Relaxed point defects in Ca2NF (I41/amd)

Each is one defect in a periodic cell, named by the atoms that it adds and removes. Nearby atoms may have rearranged, and its site needn't be the most stable one. Unless it was free, the lattice is the bulk crystal's, which may come from another functional.

N in place of one Ca atom (Ca31F16N17, charge -1, atomic moments summing to 1.3 μB), loosely relaxed in r2SCAN:
64
Lattice="-9.7562 0 0 0 -9.7562 0 -4.8781 -4.8781 10.2801" pbc="T T T"
N -4.874 -4.879 0.013
N -0.008 -4.882 0.001
F -7.357 -7.375 0.118
F -7.361 -2.393 0.12
Ca -4.872 -7.299 0.23
Ca -4.877 -2.458 0.228
Ca -9.772 -7.304 0.39
Ca -9.777 -2.46 0.391
N -0.481 -9.759 0.89
Ca -4.885 -9.766 2.367
Ca -9.776 -4.886 2.421
Ca -4.851 -4.89 2.39
F -7.172 -9.761 2.479
N -4.859 -7.327 2.562
N -9.74 -7.141 2.637
F -7.264 -4.882 2.61
N -9.738 -2.63 2.636
N -4.856 -2.45 2.56
F -2.467 -4.881 2.672
Ca -2.364 -7.453 2.814
Ca -7.364 -7.396 2.773
Ca -7.36 -2.366 2.774
Ca -2.362 -2.311 2.814
F -2.684 -9.761 2.967
Ca -9.739 -7.401 4.919
Ca -4.868 -7.344 4.919
Ca -9.741 -2.374 4.919
Ca -4.87 -2.426 4.918
N -7.302 -12.185 5.147
N -7.3 -7.335 5.146
N -12.184 -12.203 5.175
F -4.889 -9.763 5.19
N -12.182 -7.321 5.176
F -4.872 -4.885 5.175
Ca -7.335 -9.759 5.347
Ca -12.148 -4.883 5.273
F -9.753 -4.885 5.284
Ca -7.357 -4.882 5.262
Ca -12.177 -9.761 5.356
F -9.753 -9.766 5.47
Ca -12.198 -12.2 7.488
Ca -7.301 -12.196 7.485
Ca -12.197 -7.329 7.491
Ca -7.3 -7.331 7.484
F -4.873 -12.213 7.553
F -4.871 -7.314 7.554
F -9.752 -12.202 7.722
N -7.31 -9.763 7.726
F -9.751 -7.318 7.718
N -12.209 -4.886 7.721
N -7.309 -4.886 7.653
Ca -4.871 -4.885 7.672
N -12.212 -9.765 7.773
Ca -9.781 -4.882 7.831
Ca -9.768 -9.76 7.925
Ca -4.878 -9.762 7.918
Ca -7.419 -4.885 9.972
N -4.856 -4.882 9.979
Ca -12.206 -9.763 10.129
Ca -7.305 -9.764 10.073
Ca -12.124 -4.885 10.086
F -7.297 -12.232 10.226
F -7.3 -7.293 10.232
N -9.759 -4.879 10.229

N in place of one Ca atom (Ca31F16N17, charge -3), loosely relaxed in r2SCAN:
64
Lattice="-9.7562 0 0 0 -9.7562 0 -4.8781 -4.8781 10.2801" pbc="T T T"
F -7.31 -2.426 0.04
F -2.442 -2.427 0.045
F -7.355 -7.401 0.147
F -2.402 -7.4 0.149
Ca -4.879 -7.351 0.234
Ca -4.877 -2.467 0.21
Ca -9.753 -2.305 0.317
Ca -9.755 -7.645 0.528
Ca -4.875 -9.772 2.332
Ca -9.752 -4.762 2.258
Ca -4.875 -4.909 2.358
F -7.267 -4.822 2.499
F -2.484 -4.822 2.501
N -4.876 -2.47 2.532
N -4.877 -7.342 2.551
N -9.754 -2.525 2.611
N -9.755 -6.836 2.695
F -7.065 -9.826 2.825
F -2.683 -9.825 2.817
N -9.756 -8.276 2.766
Ca -7.452 -7.467 2.788
Ca -2.304 -7.465 2.787
Ca -7.363 -2.366 2.754
Ca -2.389 -2.366 2.755
Ca -9.757 -7.433 4.925
Ca -4.879 -7.354 4.886
Ca -9.756 -2.386 4.887
Ca -4.877 -2.447 4.883
F -4.877 -9.782 5.146
F -4.876 -4.897 5.052
N -7.314 -2.473 5.117
N -2.441 -2.472 5.115
N -7.3 -7.344 5.161
N -2.458 -7.343 5.16
Ca -12.131 -9.775 5.26
Ca -7.38 -9.775 5.263
Ca -12.12 -4.918 5.252
Ca -7.389 -4.918 5.253
F -9.756 -4.818 5.37
F -9.755 -9.842 5.549
Ca -12.216 -12.219 7.425
Ca -7.292 -12.221 7.428
F -4.877 -12.21 7.385
F -4.876 -7.363 7.442
Ca -7.289 -7.351 7.466
Ca -12.218 -7.349 7.464
N -12.164 -4.898 7.632
N -7.343 -4.9 7.633
F -9.755 -12.221 7.725
N -12.196 -9.796 7.713
N -7.311 -9.797 7.716
F -9.755 -7.36 7.7
Ca -4.876 -4.903 7.693
Ca -9.754 -9.798 7.925
Ca -4.875 -9.788 7.872
Ca -9.754 -4.899 7.852
N -4.876 -4.935 9.913
Ca -12.242 -4.911 9.98
Ca -7.264 -4.911 9.981
Ca -12.243 -9.808 10.085
Ca -7.267 -9.807 10.087
N -4.877 -9.656 10.195
N -9.754 -4.905 10.225
N -9.756 -9.79 10.271

N in place of one Ca atom (Ca31F16N17, charge -5), loosely relaxed in r2SCAN:
64
Lattice="-9.7562 0 0 0 -9.7562 0 -4.8781 -4.8781 10.2801" pbc="T T T"
N -9.701 -5.089 0.004
Ca -4.811 -7.342 0.126
Ca -4.812 -2.482 0.121
Ca -9.71 -7.371 0.22
Ca -9.73 -9.982 2.031
Ca -4.641 -9.805 2.056
N -2.24 -9.827 2.086
F -7.248 -9.824 2.273
Ca -4.787 -4.913 2.34
Ca -9.712 -4.815 2.255
F -2.375 -4.846 2.426
N -4.856 -7.307 2.454
F -7.247 -4.898 2.533
N -4.876 -2.522 2.465
N -9.625 -7.29 2.569
Ca -2.319 -7.593 2.676
Ca -7.248 -7.414 2.687
Ca -2.302 -2.312 2.699
N -9.618 -2.527 2.781
Ca -7.273 -2.443 2.753
F -4.101 -9.775 4.127
Ca -4.779 -11.938 4.836
Ca -4.782 -7.605 4.823
Ca -9.681 -7.328 4.862
F -4.797 -4.969 5.002
Ca -9.681 -2.509 4.994
N -7.259 -7.388 5.069
N -12.085 -7.347 5.11
N -7.217 -2.448 5.131
Ca -12.165 -4.919 5.24
F -9.672 -4.931 5.177
Ca -7.181 -4.916 5.235
N -12.128 -2.493 5.156
Ca -12.004 -9.797 5.281
F -9.685 -9.786 5.403
Ca -7.37 -9.794 5.456
F -5.259 -9.777 5.951
F -4.812 -7.323 7.394
Ca -12.19 -12.229 7.471
Ca -7.186 -12.232 7.509
F -4.816 -12.204 7.547
Ca -12.155 -7.338 7.455
Ca -7.218 -7.338 7.478
N -7.24 -4.914 7.544
F -9.696 -7.355 7.623
N -12.117 -4.912 7.56
F -9.699 -12.219 7.652
N -12.144 -9.782 7.722
N -7.381 -9.784 7.796
Ca -9.675 -4.909 7.77
Ca -4.799 -4.93 7.777
Ca -9.726 -9.788 7.931
Ca -4.809 -9.672 8.055
F -7.433 -7.378 9.926
Ca -12.161 -4.984 9.939
N -14.471 -14.47 9.988
F -11.966 -7.352 10
N -9.739 -4.892 10.022
F -7.283 -12.177 10.094
Ca -12.187 -9.713 10.093
Ca -7.234 -9.724 10.099
Ca -7.148 -5.004 10.055
F -12.099 -12.212 10.255
N -9.736 -9.795 10.261

N in place of one Ca atom (Ca31F16N17, charge -2, atomic moments summing to 0.7 μB), loosely relaxed in r2SCAN:
64
Lattice="-9.7562 0 0 0 -9.7562 0 -4.8781 -4.8781 10.2801" pbc="T T T"
N -4.888 -4.879 0.006
F -7.328 -7.359 0.134
F -7.332 -2.409 0.141
Ca -4.881 -7.298 0.231
Ca -4.885 -2.458 0.228
Ca -9.807 -7.448 0.429
Ca -9.812 -2.315 0.432
N -0.693 -9.761 0.851
Ca -4.895 -9.767 2.365
Ca -9.791 -4.886 2.352
Ca -4.83 -4.891 2.376
F -7.17 -9.76 2.618
N -4.832 -7.327 2.563
F -7.239 -4.882 2.565
F -2.457 -4.88 2.635
N -4.83 -2.451 2.562
N -9.71 -7.128 2.697
N -9.708 -2.643 2.697
Ca -2.324 -7.491 2.818
Ca -7.357 -7.38 2.776
Ca -7.356 -2.381 2.779
Ca -2.324 -2.272 2.813
F -2.715 -9.759 3.033
Ca -4.856 -7.339 4.92
Ca -4.856 -2.431 4.919
Ca -9.726 -7.378 4.951
Ca -9.725 -2.399 4.951
N -7.282 -12.19 5.147
N -7.283 -7.332 5.144
F -4.858 -4.884 5.137
N -12.174 -12.198 5.178
F -4.884 -9.763 5.182
N -12.174 -7.321 5.183
Ca -7.335 -9.76 5.324
Ca -12.142 -4.879 5.266
Ca -7.345 -4.882 5.264
Ca -12.166 -9.758 5.376
F -9.749 -4.887 5.353
F -9.751 -9.766 5.476
Ca -12.21 -12.205 7.491
Ca -7.286 -12.194 7.49
F -4.869 -12.198 7.506
Ca -12.209 -7.33 7.496
Ca -7.284 -7.332 7.487
F -4.867 -7.325 7.508
N -7.302 -4.886 7.621
F -9.754 -12.203 7.724
N -7.315 -9.763 7.701
F -9.752 -7.318 7.723
N -12.188 -4.889 7.693
Ca -4.865 -4.882 7.738
N -12.209 -9.767 7.777
Ca -9.779 -4.882 7.833
Ca -9.767 -9.759 7.927
Ca -4.881 -9.761 7.927
Ca -7.449 -4.887 9.937
Ca -7.304 -9.765 10.049
N -4.768 -4.881 10.022
F -7.351 -12.2 10.113
Ca -12.241 -9.763 10.142
F -7.353 -7.328 10.116
Ca -12.158 -4.885 10.061
N -9.781 -4.879 10.238
N -4.907 -9.76 10.265

N in place of one Ca atom (Ca31F16N17, charge -4, atomic moments summing to 0.7 μB), loosely relaxed in r2SCAN:
64
Lattice="-9.7562 0 0 0 -9.7562 0 -4.8781 -4.8781 10.2801" pbc="T T T"
Ca -4.819 -7.328 0.11
Ca -4.828 -2.49 0.116
Ca -9.725 -7.349 0.203
Ca -4.743 -9.796 2.04
Ca -9.681 -9.973 2.092
N -2.239 -9.811 2.059
Ca -9.708 -4.823 2.244
F -7.24 -9.826 2.263
Ca -4.796 -4.914 2.334
N -4.856 -7.316 2.448
F -7.254 -4.897 2.527
F -2.373 -4.869 2.465
N -4.86 -2.509 2.464
N -9.644 -7.318 2.561
Ca -2.329 -7.524 2.706
Ca -7.256 -7.392 2.688
Ca -2.298 -2.351 2.724
N -9.634 -2.519 2.777
Ca -7.274 -2.461 2.753
F -3.916 -9.768 4.008
Ca -4.758 -11.943 4.82
Ca -4.768 -7.614 4.82
Ca -9.68 -7.336 4.873
F -4.794 -4.944 5.026
Ca -9.674 -2.503 5.002
N -7.244 -7.389 5.064
N -12.083 -7.343 5.12
N -7.201 -2.445 5.127
F -9.668 -4.93 5.189
Ca -7.17 -4.908 5.242
N -12.117 -2.486 5.163
Ca -12.173 -4.913 5.257
Ca -11.982 -9.795 5.359
F -9.668 -9.782 5.387
Ca -7.335 -9.792 5.454
F -5.166 -9.819 5.856
F -4.814 -7.328 7.385
Ca -12.196 -12.232 7.492
Ca -7.185 -12.234 7.511
Ca -12.159 -7.333 7.469
Ca -7.223 -7.338 7.472
F -4.817 -12.225 7.615
F -9.699 -7.353 7.618
N -12.158 -4.912 7.596
N -7.255 -4.916 7.554
F -9.698 -12.214 7.657
N -12.139 -9.775 7.729
N -7.349 -9.777 7.773
Ca -9.696 -4.908 7.765
Ca -4.823 -4.937 7.805
Ca -9.712 -9.783 7.929
Ca -4.821 -9.689 8.007
F -7.457 -7.374 9.932
F -11.976 -7.349 10.028
Ca -12.184 -4.986 9.96
Ca -7.215 -5.008 9.991
N -9.757 -4.895 10.024
N -4.795 -14.487 10.071
F -7.293 -12.192 10.085
Ca -12.189 -9.713 10.077
Ca -7.226 -9.718 10.077
F -12.119 -12.23 10.218
N -14.583 -9.956 10.266
N -9.724 -9.795 10.254

Ca in place of one F atom (Ca33F15N16, charge +1), relaxed in r2SCAN:
64
Lattice="-9.7562 0 0 0 -9.7562 0 -4.8781 -4.8781 10.2801" pbc="T T T"
Ca -9.752 -7.243 0.122
N -4.87 -4.875 0.069
N -9.797 -4.819 0.097
F -2.443 -2.438 0.094
Ca -4.859 -7.31 0.194
Ca -9.753 -2.411 0.208
Ca -4.918 -2.441 0.155
Ca -9.433 -9.588 2.073
F -2.467 -9.68 2.227
Ca -4.845 -9.754 2.284
F -7.193 -9.735 2.313
Ca -9.741 -4.887 2.421
Ca -4.94 -4.92 2.393
N -9.741 -7.303 2.515
Ca -2.609 -2.732 2.512
N -4.868 -7.326 2.572
F -7.336 -4.858 2.587
N -4.891 -2.447 2.557
N -9.797 -2.321 2.633
F -2.447 -4.968 2.683
Ca -7.277 -7.306 2.797
Ca -2.428 -7.338 2.786
Ca -7.316 -2.405 2.813
Ca -11.019 -10.631 3.852
Ca -9.745 -7.377 4.915
Ca -4.887 -7.321 4.926
Ca -4.846 -2.406 4.918
N -2.42 -12.094 5.087
N -7.292 -7.323 5.143
F -9.73 -4.94 5.078
F -4.829 -4.872 5.115
N -12.208 -7.324 5.186
Ca -9.547 -2.637 5.193
N -7.237 -2.492 5.168
F -4.932 -9.743 5.303
Ca -12.175 -4.891 5.322
Ca -7.339 -9.771 5.427
Ca -7.238 -4.922 5.353
Ca -12.426 -9.598 5.749
Ca -12.158 -12.173 7.527
Ca -7.312 -7.315 7.509
Ca -7.245 -12.197 7.56
Ca -12.167 -7.238 7.613
F -9.716 -12.23 7.724
N -7.285 -4.878 7.687
N -12.139 -4.828 7.651
F -4.834 -12.151 7.765
N -7.311 -9.75 7.779
F -4.866 -7.297 7.786
N -12.251 -9.712 7.918
Ca -9.759 -9.748 7.945
F -9.748 -7.304 7.871
Ca -9.695 -4.894 7.919
Ca -4.847 -4.863 7.851
Ca -4.919 -9.702 8.029
Ca -12.126 -4.829 10.005
Ca -7.347 -9.775 10.09
Ca -7.281 -4.864 10.058
F -12.177 -12.179 10.246
F -7.299 -12.19 10.213
Ca -12.197 -9.74 10.192
N -9.725 -4.874 10.237
N -14.571 -4.842 10.156
F -12.204 -7.272 10.279

Ca in place of one F atom (Ca33F15N16, charge +3), relaxed in r2SCAN:
64
Lattice="-9.7562 0 0 0 -9.7562 0 -4.8781 -4.8781 10.2801" pbc="T T T"
N -4.89 -9.714 0.023
F -7.324 -7.29 0.015
Ca -9.772 -2.438 0.04
Ca -9.751 -7.347 0.125
Ca -4.889 -7.28 0.223
N -4.91 -4.813 0.193
Ca -4.918 -2.347 0.301
Ca -9.762 -9.767 2.201
Ca -9.799 -4.933 2.191
Ca -4.859 -9.69 2.334
N -9.78 -2.455 2.346
F -2.433 -9.739 2.42
N -9.76 -7.344 2.491
F -2.423 -4.851 2.538
Ca -4.88 -4.846 2.466
F -7.313 -9.731 2.606
N -4.874 -7.294 2.621
F -7.375 -4.836 2.567
Ca -7.312 -7.286 2.705
Ca -2.44 -7.325 2.747
Ca -7.339 -2.386 2.736
N -4.915 -2.361 2.681
Ca -2.483 -2.376 2.651
Ca -9.871 -2.889 4.488
Ca -9.747 -7.242 4.819
Ca -4.845 -7.224 4.935
F -9.761 -5.015 5.016
Ca -4.805 -2.432 4.968
N -12.057 -12.115 5.104
Ca -6.99 -9.623 5.114
N -12.152 -7.331 5.13
N -7.331 -7.316 5.103
F -4.88 -4.815 5.138
N -7.615 -12.062 5.178
F -4.793 -9.751 5.327
Ca -12.281 -9.717 5.344
Ca -12.201 -4.9 5.338
Ca -7.332 -4.863 5.325
Ca -9.189 -10.848 6.291
Ca -12.154 -12.181 7.518
F -4.847 -12.161 7.548
Ca -12.183 -7.265 7.499
Ca -7.366 -7.307 7.46
N -7.583 -9.786 7.55
N -7.301 -4.87 7.65
Ca -7.171 -12.284 7.658
N -12.127 -9.742 7.709
F -4.898 -7.344 7.66
N -12.19 -4.847 7.654
Ca -4.838 -9.739 7.858
F -9.775 -7.18 7.948
Ca -4.857 -4.904 7.859
F -9.752 -12.191 7.988
Ca -9.748 -4.836 7.958
Ca -9.886 -9.398 8.332
Ca -12.197 -4.853 10.028
F -7.321 -12.171 10.143
Ca -7.347 -9.748 10.065
Ca -7.331 -4.887 10.054
Ca -12.256 -9.751 10.163
N -4.934 -9.794 10.153
F -7.362 -7.322 10.247
N -4.886 -4.87 10.18
F -12.199 -7.303 10.255

Ca in place of one F atom (Ca33F15N16, charge -1, atomic moments summing to 0.8 μB), relaxed in r2SCAN:
64
Lattice="-9.7562 0 0 0 -9.7562 0 -4.8781 -4.8781 10.2801" pbc="T T T"
F -7.276 -7.296 0.016
F -7.326 -2.392 0.008
F -2.448 -2.447 0.048
Ca -9.735 -7.234 0.131
N -4.866 -4.892 0.072
N -0.04 -4.799 0.083
Ca -4.835 -7.324 0.191
Ca -4.915 -2.457 0.153
Ca -9.76 -2.402 0.211
F -2.276 -9.715 1.962
Ca -9.548 -9.584 2.117
Ca -4.775 -9.774 2.263
F -7.219 -9.738 2.305
Ca -9.754 -4.887 2.415
Ca -4.918 -4.933 2.407
N -9.682 -7.236 2.468
Ca -2.603 -2.724 2.528
N -4.927 -2.483 2.507
N -4.866 -7.34 2.561
F -7.324 -4.858 2.62
N -9.807 -2.357 2.609
F -2.455 -4.989 2.699
Ca -7.282 -7.326 2.777
Ca -7.314 -2.388 2.789
Ca -2.396 -7.456 2.874
Ca -11.138 -10.664 3.873
Ca -9.783 -7.398 4.887
Ca -4.881 -7.346 4.93
Ca -4.805 -2.324 4.887
N -7.299 -7.337 5.135
F -9.718 -4.94 5.061
F -4.852 -4.86 5.063
Ca -9.574 -2.622 5.111
N -12.178 -2.485 5.148
N -7.235 -2.473 5.145
N -12.263 -7.217 5.303
Ca -12.186 -4.88 5.348
Ca -7.235 -4.917 5.311
Ca -7.355 -9.771 5.446
F -4.993 -9.699 5.628
Ca -12.407 -9.52 5.715
Ca -7.25 -12.195 7.526
Ca -12.139 -12.149 7.503
Ca -7.321 -7.315 7.495
Ca -12.183 -7.209 7.645
N -7.278 -4.881 7.636
N -12.13 -4.803 7.712
F -9.695 -12.249 7.812
F -4.847 -12.143 7.781
N -7.336 -9.748 7.798
F -4.896 -7.283 7.833
Ca -4.819 -4.844 7.842
N -12.245 -9.7 7.947
F -9.747 -7.306 7.886
Ca -9.712 -4.895 7.894
Ca -9.773 -9.762 7.955
Ca -4.912 -9.7 8.018
Ca -7.269 -4.862 9.987
Ca -12.132 -4.813 10.047
F -7.283 -12.195 10.128
Ca -7.344 -9.786 10.098
N -14.552 -4.829 10.136
Ca -12.2 -9.739 10.208
N -9.703 -4.889 10.201

Ca in place of one F atom (Ca33F15N16, charge -3), loosely relaxed in r2SCAN:
64
Lattice="-9.7562 0 0 0 -9.7562 0 -4.8781 -4.8781 10.2801" pbc="T T T"
F -7.272 -7.304 0.009
Ca -9.728 -7.242 0.126
N -4.865 -4.891 0.081
N -9.783 -4.814 0.08
Ca -4.833 -7.321 0.189
Ca -4.912 -2.467 0.154
Ca -9.773 -2.419 0.198
F -2.24 -9.79 1.932
Ca -9.575 -9.609 2.107
F -7.217 -9.732 2.229
Ca -4.763 -9.791 2.265
Ca -9.773 -4.86 2.425
Ca -4.899 -4.908 2.426
N -4.867 -7.336 2.545
N -9.688 -7.231 2.453
N -4.957 -2.475 2.485
F -7.321 -4.866 2.648
Ca -2.564 -2.606 2.597
N -9.808 -2.384 2.566
F -2.465 -4.96 2.724
Ca -7.286 -7.34 2.777
Ca -7.33 -2.354 2.813
Ca -2.398 -7.483 2.869
Ca -11.055 -10.618 3.932
Ca -4.792 -12.05 4.876
Ca -9.796 -7.404 4.879
Ca -4.877 -7.383 4.918
F -9.709 -4.953 5.044
F -4.856 -4.853 5.03
N -7.297 -7.335 5.133
Ca -9.612 -2.61 5.102
N -12.162 -2.526 5.182
N -7.231 -2.473 5.174
N -12.272 -7.218 5.311
Ca -12.187 -4.874 5.331
Ca -7.241 -4.899 5.29
Ca -7.382 -9.77 5.457
F -5.008 -9.687 5.671
Ca -12.414 -9.545 5.708
Ca -7.256 -12.192 7.532
Ca -12.115 -12.149 7.507
Ca -7.322 -7.318 7.499
Ca -12.197 -7.212 7.641
N -7.284 -4.898 7.623
N -12.132 -4.821 7.713
F -4.848 -12.145 7.779
N -7.337 -9.755 7.825
F -4.904 -7.293 7.835
Ca -4.819 -4.84 7.816
F -9.683 -12.255 7.888
F -9.755 -7.301 7.903
Ca -9.725 -4.891 7.884
Ca -9.777 -9.758 7.963
N -12.246 -9.704 7.959
Ca -4.912 -9.719 8.027
Ca -7.267 -4.857 9.967
Ca -12.138 -4.823 10.042
Ca -7.337 -9.766 10.131
N -4.797 -4.823 10.108
F -7.28 -12.196 10.154
Ca -12.203 -9.736 10.224
F -12.202 -7.272 10.239
N -9.691 -4.883 10.193
F -7.334 -7.305 10.266

Ca in place of one F atom (Ca33F15N16, charge +2, atomic moments summing to 0.3 μB), relaxed in r2SCAN:
64
Lattice="-9.7562 0 0 0 -9.7562 0 -4.8781 -4.8781 10.2801" pbc="T T T"
F -7.328 -2.397 0.004
Ca -9.757 -7.25 0.105
N -4.876 -4.878 0.071
N -9.798 -4.826 0.114
F -2.432 -2.44 0.116
Ca -4.862 -7.315 0.206
Ca -9.756 -2.416 0.203
Ca -4.903 -2.44 0.175
Ca -9.412 -9.614 1.987
Ca -4.842 -9.76 2.286
F -7.189 -9.74 2.332
F -2.452 -9.735 2.252
Ca -9.743 -4.907 2.421
Ca -4.923 -4.908 2.395
N -9.746 -7.355 2.536
N -4.86 -7.327 2.58
F -7.342 -4.862 2.589
Ca -2.562 -2.647 2.574
N -4.881 -2.451 2.578
F -2.43 -4.934 2.694
N -9.793 -2.244 2.677
Ca -7.272 -7.317 2.789
Ca -2.43 -7.35 2.769
Ca -7.31 -2.405 2.809
Ca -10.91 -10.456 3.927
Ca -9.732 -7.317 4.925
Ca -4.897 -7.316 4.92
Ca -4.857 -2.418 4.92
F -9.74 -4.959 5.022
N -12.121 -11.985 5.083
N -7.308 -7.337 5.141
F -4.819 -4.872 5.119
N -12.171 -7.384 5.172
Ca -9.585 -2.709 5.173
N -7.274 -2.468 5.163
F -4.991 -9.745 5.327
Ca -12.184 -4.919 5.303
Ca -7.228 -4.921 5.339
Ca -7.31 -9.771 5.436
Ca -2.803 -9.623 5.76
Ca -12.158 -12.176 7.534
Ca -7.316 -7.317 7.515
Ca -7.267 -12.199 7.561
Ca -12.157 -7.257 7.615
N -12.133 -4.835 7.611
F -9.731 -12.217 7.669
F -4.841 -12.148 7.747
N -7.294 -4.88 7.666
N -7.333 -9.752 7.778
F -9.749 -7.318 7.837
F -4.861 -7.314 7.765
Ca -4.851 -4.87 7.827
N -12.241 -9.725 7.912
Ca -9.695 -4.9 7.922
Ca -9.77 -9.749 7.997
Ca -4.937 -9.709 8.053
Ca -7.283 -4.87 10.048
Ca -12.116 -4.837 9.976
Ca -7.353 -9.77 10.112
N -4.814 -4.848 10.112
F -7.299 -12.194 10.232
Ca -12.198 -9.744 10.201
N -9.724 -4.875 10.235
F -12.184 -12.189 10.252

Ca in place of one F atom (Ca33F15N16, charge -2, atomic moments summing to 0.5 μB), loosely relaxed in r2SCAN:
64
Lattice="-9.7562 0 0 0 -9.7562 0 -4.8781 -4.8781 10.2801" pbc="T T T"
F -7.281 -7.294 0.016
F -2.456 -2.442 0.034
Ca -9.736 -7.231 0.121
N -4.869 -4.886 0.076
N -9.788 -4.827 0.077
Ca -4.845 -7.312 0.188
Ca -4.918 -2.453 0.163
Ca -9.769 -2.422 0.201
F -2.256 -9.767 1.984
Ca -9.54 -9.603 2.089
F -7.182 -9.714 2.182
Ca -4.78 -9.771 2.258
Ca -9.77 -4.875 2.419
Ca -4.919 -4.916 2.416
N -9.704 -7.256 2.462
N -4.932 -2.46 2.514
N -4.863 -7.336 2.553
F -7.331 -4.862 2.634
Ca -2.575 -2.66 2.579
N -9.851 -2.415 2.561
F -2.466 -4.966 2.683
Ca -7.288 -7.344 2.77
Ca -7.349 -2.336 2.822
Ca -2.412 -7.462 2.874
Ca -11.008 -10.623 3.942
Ca -9.776 -7.422 4.884
Ca -4.889 -7.362 4.925
Ca -4.809 -2.322 4.881
F -4.853 -4.871 5.045
N -7.298 -7.331 5.136
F -9.707 -4.954 5.079
Ca -9.549 -2.605 5.12
N -12.176 -2.49 5.113
N -7.205 -2.498 5.189
N -2.513 -7.217 5.297
Ca -12.171 -4.868 5.328
Ca -7.24 -4.913 5.309
Ca -7.398 -9.779 5.458
F -5.008 -9.717 5.634
Ca -12.426 -9.527 5.722
Ca -7.255 -12.192 7.546
Ca -12.111 -12.141 7.465
Ca -7.325 -7.32 7.498
Ca -12.187 -7.206 7.636
N -7.283 -4.889 7.643
N -12.13 -4.8 7.695
F -4.84 -12.148 7.771
N -7.335 -9.748 7.837
F -4.898 -7.293 7.817
Ca -4.83 -4.848 7.82
F -9.689 -12.257 7.886
Ca -9.78 -9.752 7.934
F -9.751 -7.29 7.911
Ca -9.711 -4.886 7.895
N -12.262 -9.682 7.956
Ca -4.92 -9.712 8.017
Ca -7.269 -4.871 9.993
Ca -12.132 -4.812 10.03
F -7.287 -12.203 10.15
Ca -7.338 -9.777 10.126
N -14.548 -4.837 10.109
Ca -12.203 -9.736 10.215
N -9.695 -4.885 10.202
F -12.206 -7.265 10.276

Ca in place of one N atom (Ca33F16N15, charge +1), relaxed in r2SCAN:
64
Lattice="-9.7562 0 0 0 -9.7562 0 -4.8781 -4.8781 10.2801" pbc="T T T"
N -4.89 -4.897 0.032
Ca -4.891 -2.459 0.115
F -7.374 -2.438 0.055
F -7.229 -7.31 0.296
Ca -4.85 -7.273 0.289
F -2.466 -7.337 0.317
N -9.775 -4.915 0.257
Ca -9.752 -7.254 0.371
Ca -9.827 -2.632 0.402
Ca -4.907 -9.729 2.305
Ca -4.887 -4.882 2.396
N -4.888 -2.417 2.373
F -7.327 -9.791 2.525
Ca -9.774 -9.81 2.623
N -4.863 -7.308 2.585
Ca -9.753 -4.954 2.57
F -7.322 -4.917 2.595
F -2.466 -9.813 2.701
N -9.751 -7.403 2.734
N -9.838 -2.482 2.702
Ca -7.412 -2.48 2.701
Ca -7.312 -7.369 2.828
Ca -2.433 -7.393 2.838
F -2.444 -4.916 2.78
Ca -2.466 -2.481 2.866
Ca -5.042 -2.248 4.551
F -4.879 -9.676 4.682
Ca -4.873 -7.333 4.894
F -4.896 -4.885 4.917
Ca -9.736 -2.475 5.044
Ca -9.729 -7.447 5.061
N -7.369 -2.55 5.053
F -9.767 -9.842 5.193
N -12.202 -7.393 5.229
N -7.29 -7.387 5.228
Ca -12.069 -5.033 5.274
F -9.731 -4.948 5.288
N -2.593 -2.553 5.306
Ca -7.28 -4.939 5.383
Ca -12.301 -9.817 5.451
Ca -7.204 -9.803 5.484
F -5.244 -11.292 6.63
Ca -4.24 -3.536 6.709
Ca -7.215 -12.179 7.504
Ca -12.223 -7.357 7.576
Ca -7.299 -7.375 7.59
F -9.641 -12.233 7.651
F -9.756 -7.302 7.748
N -12.342 -4.914 7.709
Ca -11.925 -12.068 7.772
N -12.166 -9.755 7.829
N -7.362 -9.732 7.843
N -7.211 -4.9 7.782
Ca -9.725 -4.897 7.866
Ca -9.721 -9.731 7.976
F -4.877 -7.469 8.126
Ca -4.854 -9.817 8.182
Ca -4.976 -5.243 8.479
Ca -12.129 -4.811 10.092
Ca -7.462 -4.822 10.136
N -9.789 -14.588 10.193
Ca -12.172 -9.764 10.22
Ca -7.347 -9.794 10.175
F -7.321 -7.317 10.268

Ca in place of one N atom (Ca33F16N15, charge +3), relaxed in r2SCAN:
64
Lattice="-9.7562 0 0 0 -9.7562 0 -4.8781 -4.8781 10.2801" pbc="T T T"
F -7.313 -2.43 0.003
F -7.405 -7.352 0.084
Ca -4.872 -7.298 0.154
N -9.761 -4.857 0.17
Ca -4.874 -2.497 0.213
Ca -9.76 -2.519 0.292
Ca -9.777 -7.091 0.548
Ca -4.866 -9.802 2.316
N -4.877 -7.362 2.437
Ca -4.876 -4.874 2.376
F -7.309 -9.721 2.526
Ca -9.754 -4.775 2.537
N -4.876 -2.422 2.529
Ca -9.766 -9.737 2.592
N -9.759 -2.37 2.631
F -2.45 -9.713 2.671
F -7.322 -4.867 2.7
F -2.43 -4.865 2.744
N -9.771 -7.26 2.782
Ca -7.328 -7.281 2.806
Ca -7.31 -2.414 2.808
Ca -2.447 -2.403 2.816
Ca -2.446 -7.284 2.858
Ca -4.909 -7.589 4.632
F -4.885 -4.808 4.789
F -4.886 -9.832 4.939
Ca -4.883 -2.424 4.914
Ca -9.751 -12.118 4.997
Ca -9.736 -7.301 5.09
N -12.179 -12.177 5.175
N -7.338 -12.178 5.169
F -9.762 -9.691 5.162
N -7.188 -7.257 5.248
N -2.641 -7.229 5.296
Ca -12.15 -4.81 5.268
Ca -7.326 -4.828 5.31
Ca -7.294 -9.755 5.404
Ca -12.23 -9.742 5.394
F -9.753 -4.864 5.355
Ca -4.781 -5.875 6.723
Ca -7.304 -12.156 7.492
Ca -12.203 -12.143 7.486
F -4.871 -11.989 7.619
Ca -7.339 -7.363 7.628
F -9.751 -7.254 7.642
F -9.757 -12.262 7.688
Ca -12.14 -7.395 7.659
N -12.183 -9.764 7.764
N -7.315 -9.756 7.753
N -12.554 -4.879 7.788
N -6.866 -4.889 7.758
Ca -9.75 -9.797 7.94
Ca -9.833 -4.866 7.864
Ca -4.874 -9.757 8.056
F -4.86 -7.495 8.167
Ca -4.861 -4.172 8.669
Ca -12.172 -9.771 10.135
Ca -7.342 -9.761 10.111
Ca -7.445 -4.907 10.101
F -7.321 -7.298 10.25
Ca -12.074 -4.91 10.197
N -9.76 -4.906 10.153
F -7.243 -12.23 10.259
N -9.755 -9.767 10.277
